Relaxed structures from a DFT study of Rh(CO)4 adsorbed on Rh(111) precovered with 4.0 O per nm²

They can include metastable forms and reference structures, such as a clean host or a free molecule. Learned potentials proposed many of the starting structures, and made any amorphous part.

A slab (C4O8Rh65), relaxed in rev-vdW-DF2 with the first 32 atoms held:
77
Lattice="10.7803 0 0 -5.3901 9.336 0 0 0 25" pbc="T T F"
Rh 0 1.556 6
Rh 2.695 1.556 6
Rh 5.39 1.556 6
Rh 8.085 1.556 6
Rh -1.347 3.89 6
Rh 1.347 3.89 6
Rh 4.043 3.89 6
Rh 6.738 3.89 6
Rh -2.695 6.224 6
Rh 0 6.224 6
Rh 2.695 6.224 6
Rh 5.39 6.224 6
Rh -4.043 8.558 6
Rh -1.348 8.558 6
Rh 1.348 8.558 6
Rh 4.043 8.558 6
Rh 1.347 0.778 8.2
Rh 4.043 0.778 8.2
Rh 6.738 0.778 8.2
Rh 9.433 0.778 8.2
Rh 0 3.112 8.2
Rh 2.695 3.112 8.2
Rh 5.39 3.112 8.2
Rh 8.085 3.112 8.2
Rh -1.347 5.446 8.2
Rh 1.347 5.446 8.2
Rh 4.043 5.446 8.2
Rh 6.738 5.446 8.2
Rh -2.695 7.78 8.2
Rh 0 7.78 8.2
Rh 2.695 7.78 8.2
Rh 5.39 7.78 8.2
Rh 2.695 0 10.346
Rh 8.081 0.009 10.335
Rh 1.339 2.332 10.348
Rh 6.741 2.332 10.336
Rh 2.685 4.667 10.339
Rh 0.008 0 10.371
Rh 4.048 2.346 10.382
Rh 9.42 2.341 10.42
Rh -2.688 4.665 10.403
Rh -0.026 4.661 10.367
Rh 5.393 4.666 10.355
Rh -1.342 6.997 10.368
Rh 1.346 6.999 10.4
Rh 4.036 7.013 10.358
Rh 6.731 6.996 10.369
Rh 0.004 9.335 10.4
Rh 1.326 3.905 12.542
Rh 0.011 1.546 12.574
Rh 5.313 1.544 12.594
Rh 2.705 1.587 12.604
Rh 4.032 3.922 12.572
Rh 6.754 3.92 12.564
Rh -2.734 6.234 12.598
Rh 2.703 6.204 12.592
Rh 5.347 6.219 12.6
Rh -4.079 8.534 12.589
Rh 1.337 8.54 12.578
Rh -1.376 8.588 12.588
Rh 4.072 8.602 12.581
Rh 8.097 1.569 12.708
Rh -1.364 3.95 12.722
Rh 0.047 6.262 12.68
O 6.587 2.402 13.799
O -2.723 7.793 13.845
O 2.694 9.22 13.839
C 1.367 2.356 13.894
O 4.03 5.441 13.871
C -1.58 4.102 14.699
C 0.043 6.558 14.683
Rh 0.374 4.632 14.94
O 1.255 2.499 15.105
O -0.077 7.519 15.353
O 8.367 3.989 15.518
C 0.393 4.815 16.845
O 0.393 4.962 17.98

A slab (C4O8Rh65), relaxed in rev-vdW-DF2 with the first 32 atoms held:
77
Lattice="10.7803 0 0 -5.3901 9.336 0 0 0 25" pbc="T T F"
Rh 0 1.556 6
Rh 2.695 1.556 6
Rh 5.39 1.556 6
Rh 8.085 1.556 6
Rh -1.347 3.89 6
Rh 1.347 3.89 6
Rh 4.043 3.89 6
Rh 6.738 3.89 6
Rh -2.695 6.224 6
Rh 0 6.224 6
Rh 2.695 6.224 6
Rh 5.39 6.224 6
Rh -4.043 8.558 6
Rh -1.348 8.558 6
Rh 1.348 8.558 6
Rh 4.043 8.558 6
Rh 1.347 0.778 8.2
Rh 4.043 0.778 8.2
Rh 6.738 0.778 8.2
Rh 9.433 0.778 8.2
Rh 0 3.112 8.2
Rh 2.695 3.112 8.2
Rh 5.39 3.112 8.2
Rh 8.085 3.112 8.2
Rh -1.347 5.446 8.2
Rh 1.347 5.446 8.2
Rh 4.043 5.446 8.2
Rh 6.738 5.446 8.2
Rh -2.695 7.78 8.2
Rh 0 7.78 8.2
Rh 2.695 7.78 8.2
Rh 5.39 7.78 8.2
Rh 2.687 0.003 10.339
Rh 5.39 4.673 10.33
Rh 4.035 6.999 10.341
Rh 8.093 0 10.36
Rh -1.351 2.347 10.397
Rh 1.34 2.338 10.353
Rh 4.053 2.342 10.381
Rh 6.745 2.346 10.354
Rh -2.696 4.677 10.4
Rh -0.017 4.657 10.375
Rh 2.702 4.673 10.396
Rh -1.34 6.991 10.363
Rh 1.343 7.006 10.397
Rh 6.726 6.99 10.373
Rh -5.377 9.324 10.385
Rh -0.01 9.331 10.355
Rh -0.043 1.532 12.581
Rh 5.371 1.521 12.579
Rh 2.705 1.583 12.597
Rh 8.073 1.561 12.597
Rh 1.349 3.918 12.557
Rh 4.051 3.857 12.58
Rh 6.733 3.931 12.572
Rh 2.656 6.248 12.616
Rh -2.69 6.252 12.593
Rh -4.041 8.547 12.578
Rh -1.398 8.57 12.575
Rh 1.306 8.585 12.575
Rh 4.073 8.579 12.585
Rh -1.406 3.903 12.698
Rh 5.357 6.224 12.722
Rh 0.037 6.252 12.679
O 6.72 0.785 13.848
C 1.354 2.338 13.881
O 5.378 4.545 13.857
O 3.92 7.101 13.863
O -2.72 7.803 13.855
C -1.629 3.973 14.68
C -0.026 6.506 14.691
Rh 0.301 4.575 14.938
O 1.231 2.451 15.093
O -0.154 7.457 15.372
O 8.315 3.767 15.478
C 0.28 4.739 16.843
O 0.254 4.869 17.98

A slab (C4O8Rh65), relaxed in rev-vdW-DF2 with the first 32 atoms held:
77
Lattice="10.7803 0 0 -5.3901 9.336 0 0 0 25" pbc="T T F"
Rh 0 1.556 6
Rh 2.695 1.556 6
Rh 5.39 1.556 6
Rh 8.085 1.556 6
Rh -1.347 3.89 6
Rh 1.347 3.89 6
Rh 4.043 3.89 6
Rh 6.738 3.89 6
Rh -2.695 6.224 6
Rh 0 6.224 6
Rh 2.695 6.224 6
Rh 5.39 6.224 6
Rh -4.043 8.558 6
Rh -1.348 8.558 6
Rh 1.348 8.558 6
Rh 4.043 8.558 6
Rh 1.347 0.778 8.2
Rh 4.043 0.778 8.2
Rh 6.738 0.778 8.2
Rh 9.433 0.778 8.2
Rh 0 3.112 8.2
Rh 2.695 3.112 8.2
Rh 5.39 3.112 8.2
Rh 8.085 3.112 8.2
Rh -1.347 5.446 8.2
Rh 1.347 5.446 8.2
Rh 4.043 5.446 8.2
Rh 6.738 5.446 8.2
Rh -2.695 7.78 8.2
Rh 0 7.78 8.2
Rh 2.695 7.78 8.2
Rh 5.39 7.78 8.2
Rh 8.09 0.002 10.314
Rh 2.68 4.669 10.346
Rh 6.735 6.997 10.344
Rh 0.006 9.329 10.345
Rh -1.348 2.343 10.399
Rh 1.347 2.329 10.366
Rh 4.041 2.348 10.364
Rh 6.737 2.328 10.374
Rh -2.688 4.677 10.378
Rh -0.022 4.663 10.372
Rh 5.394 4.675 10.363
Rh -1.342 7.003 10.411
Rh 1.349 7 10.41
Rh 4.039 7.006 10.386
Rh -5.384 9.328 10.367
Rh -2.696 9.33 10.369
Rh 6.749 3.835 12.522
Rh 0.016 1.551 12.575
Rh 5.353 1.618 12.58
Rh 8.056 1.588 12.601
Rh 1.321 3.909 12.564
Rh 4.061 3.954 12.576
Rh 2.691 6.207 12.604
Rh -2.714 6.251 12.584
Rh -4.09 8.545 12.577
Rh -1.311 8.615 12.581
Rh 1.376 8.551 12.586
Rh 4.026 8.634 12.578
Rh 2.695 1.571 12.664
Rh -1.401 3.914 12.706
Rh 5.387 6.235 12.733
Rh 0.001 6.283 12.674
O 8.072 0.037 13.839
O 4.109 0.798 13.874
C 1.309 2.379 13.928
O 3.969 5.419 13.902
O -3.958 7.075 13.884
C -1.68 3.989 14.667
C -0.221 6.527 14.68
Rh 0.233 4.634 14.949
O 1.173 2.51 15.134
O -0.507 7.46 15.341
O 8.241 3.788 15.445
C 0.194 4.811 16.852
O 0.147 4.957 17.987
